Relaxed crystal structures

RaWO4 (I41/amd), relaxed in r2SCAN:
{"group": "I4_1/amd", "origin": 2, "cell": {"a": 8.184, "c": 7.357}, "sites": [["Ra", "4a", 0, 0.75, 0.125], ["W", "4b", 0, 0.25, 0.375], ["O", "16h", 0, 0.0777, 0.2271]]}
